Relaxed crystal structures

HgAl2S4 (Fd-3m), relaxed in r2SCAN+rVV10:
{"group": "Fd-3m", "origin": 2, "cell": {"a": 10.278}, "sites": [["Hg", "8a", 0.125, 0.125, 0.125], ["Al", "16d", 0.5, 0.5, 0.5], ["S", "32e", 0.2649, 0.2649, 0.2649]]}

MgAl2S4 (P4122), relaxed in r2SCAN+rVV10:
{"group": "P4_122", "cell": {"a": 7.162, "c": 10.046}, "sites": [["Mg", "4a", 0, 0.2441, 0], ["Al", "4b", 0.5, 0.2434, 0], ["Al", "4c", 0.2564, 0.2564, 0.375], ["S", "8d", 0.9909, 0.2605, 0.2528], ["S", "8d", 0.5145, 0.2604, 0.2393]]}

MgGa2S4 (Pnma), relaxed in r2SCAN+rVV10:
{"group": "Pnma", "cell": {"a": 12.525, "b": 7.273, "c": 5.975}, "sites": [["Mg", "4c", 0.2333, 0.25, 0.4986], ["Ga", "4a", 0, 0, 0], ["Ga", "4c", 0.4129, 0.25, 0.9157], ["S", "4c", 0.0743, 0.25, 0.7659], ["S", "4c", 0.4124, 0.25, 0.2899], ["S", "8d", 0.1608, 0.5044, 0.24]]}

MgIn2S4 (Pnma), relaxed in r2SCAN+rVV10:
{"group": "Pnma", "cell": {"a": 12.821, "b": 7.635, "c": 6.347}, "sites": [["Mg", "4c", 0.2282, 0.25, 0.4929], ["In", "4a", 0, 0, 0], ["In", "4c", 0.4022, 0.25, 0.9255], ["S", "4c", 0.0764, 0.25, 0.7508], ["S", "4c", 0.4046, 0.25, 0.3056], ["S", "8d", 0.17, 0.4979, 0.2345]]}

CaIn2S4 (Pnma), relaxed in r2SCAN+rVV10:
{"group": "Pnma", "cell": {"a": 13.545, "b": 7.828, "c": 6.504}, "sites": [["Ca", "4c", 0.2312, 0.25, 0.4981], ["In", "4a", 0, 0, 0], ["In", "4c", 0.413, 0.25, 0.9194], ["S", "4c", 0.0731, 0.25, 0.7738], ["S", "4c", 0.4137, 0.25, 0.2909], ["S", "8d", 0.1578, 0.5037, 0.2344]]}

MgIn2S4 (Pnma), relaxed in r2SCAN+rVV10:
{"group": "Pnma", "cell": {"a": 13.02, "b": 7.523, "c": 6.309}, "sites": [["In", "4c", 0.2292, 0.25, 0.4988], ["Mg", "4a", 0, 0, 0], ["In", "4c", 0.4104, 0.25, 0.9382], ["S", "4c", 0.0769, 0.25, 0.7506], ["S", "4c", 0.4102, 0.25, 0.3188], ["S", "8d", 0.1671, 0.5002, 0.2398]]}

CdAl2S4 (Pnma), relaxed in r2SCAN:
{"group": "Pnma", "cell": {"a": 12.926, "b": 7.328, "c": 5.985}, "sites": [["Cd", "4c", 0.232, 0.25, 0.4946], ["Al", "4a", 0, 0, 0], ["Al", "4c", 0.4192, 0.25, 0.9081], ["S", "4c", 0.0715, 0.25, 0.7797], ["S", "4c", 0.4202, 0.25, 0.2808], ["S", "8d", 0.1521, 0.5082, 0.2383]]}

CdAl2S4 (R3m), relaxed in r2SCAN+rVV10:
{"group": "R3m", "cell": {"a": 7.236, "c": 18.028}, "sites": [["Cd", "3a", 0, 0, 0], ["Cd", "3a", 0, 0, 0.6241], ["Al", "3a", 0, 0, 0.3818], ["Al", "9b", 0.4946, 0.5054, 0.5018], ["S", "3a", 0, 0, 0.2466], ["S", "3a", 0, 0, 0.7617], ["S", "9b", 0.161, 0.839, 0.0932], ["S", "9b", 0.8462, 0.1538, 0.9051]]}

Lu2CdS4 (Fd-3m), relaxed in r2SCAN:
{"group": "Fd-3m", "origin": 2, "cell": {"a": 11.075}, "sites": [["Cd", "8a", 0.125, 0.125, 0.125], ["Lu", "16d", 0.5, 0.5, 0.5], ["S", "32e", 0.258, 0.258, 0.258]]}

Cd2SiS4 (Pnma), relaxed in r2SCAN:
{"group": "Pnma", "cell": {"a": 13.099, "b": 7.744, "c": 6.106}, "sites": [["Cd", "4c", 0.2257, 0.25, 0.4836], ["Cd", "4a", 0, 0, 0], ["Si", "4c", 0.4075, 0.25, 0.9068], ["S", "4c", 0.0593, 0.25, 0.7301], ["S", "4c", 0.405, 0.25, 0.2511], ["S", "8d", 0.167, 0.5328, 0.2571]]}

Cd2SiS4 (Pnma), relaxed in r2SCAN+rVV10:
{"group": "Pnma", "cell": {"a": 12.997, "b": 7.707, "c": 6.091}, "sites": [["Cd", "4c", 0.2254, 0.25, 0.4811], ["Cd", "4a", 0, 0, 0], ["Si", "4c", 0.4075, 0.25, 0.9063], ["S", "4c", 0.0604, 0.25, 0.7308], ["S", "4c", 0.4054, 0.25, 0.251], ["S", "8d", 0.1678, 0.5322, 0.2561]]}

Cd2SiS4 (Fddd), relaxed in r2SCAN:
{"group": "Fddd", "origin": 2, "cell": {"a": 7.682, "b": 13.456, "c": 12.266}, "sites": [["Si", "8a", 0.125, 0.125, 0.125], ["Cd", "16g", 0.125, 0.125, 0.4122], ["S", "32h", 0.973, 0.0408, 0.2374]]}

MgIn2S4 (Pnma), relaxed in r2SCAN:
{"group": "Pnma", "cell": {"a": 12.96, "b": 7.613, "c": 6.337}, "sites": [["In", "4c", 0.2297, 0.25, 0.496], ["In", "4a", 0, 0, 0], ["Mg", "4c", 0.4031, 0.25, 0.9268], ["S", "4c", 0.0726, 0.25, 0.7424], ["S", "4c", 0.409, 0.25, 0.3044], ["S", "8d", 0.1687, 0.5014, 0.2364]]}

Cd2SiS4 (Fd-3m), relaxed in r2SCAN+rVV10:
{"group": "Fd-3m", "origin": 2, "cell": {"a": 10.452}, "sites": [["Si", "8a", 0.125, 0.125, 0.125], ["Cd", "16d", 0.5, 0.5, 0.5], ["S", "32e", 0.2441, 0.2441, 0.2441]]}
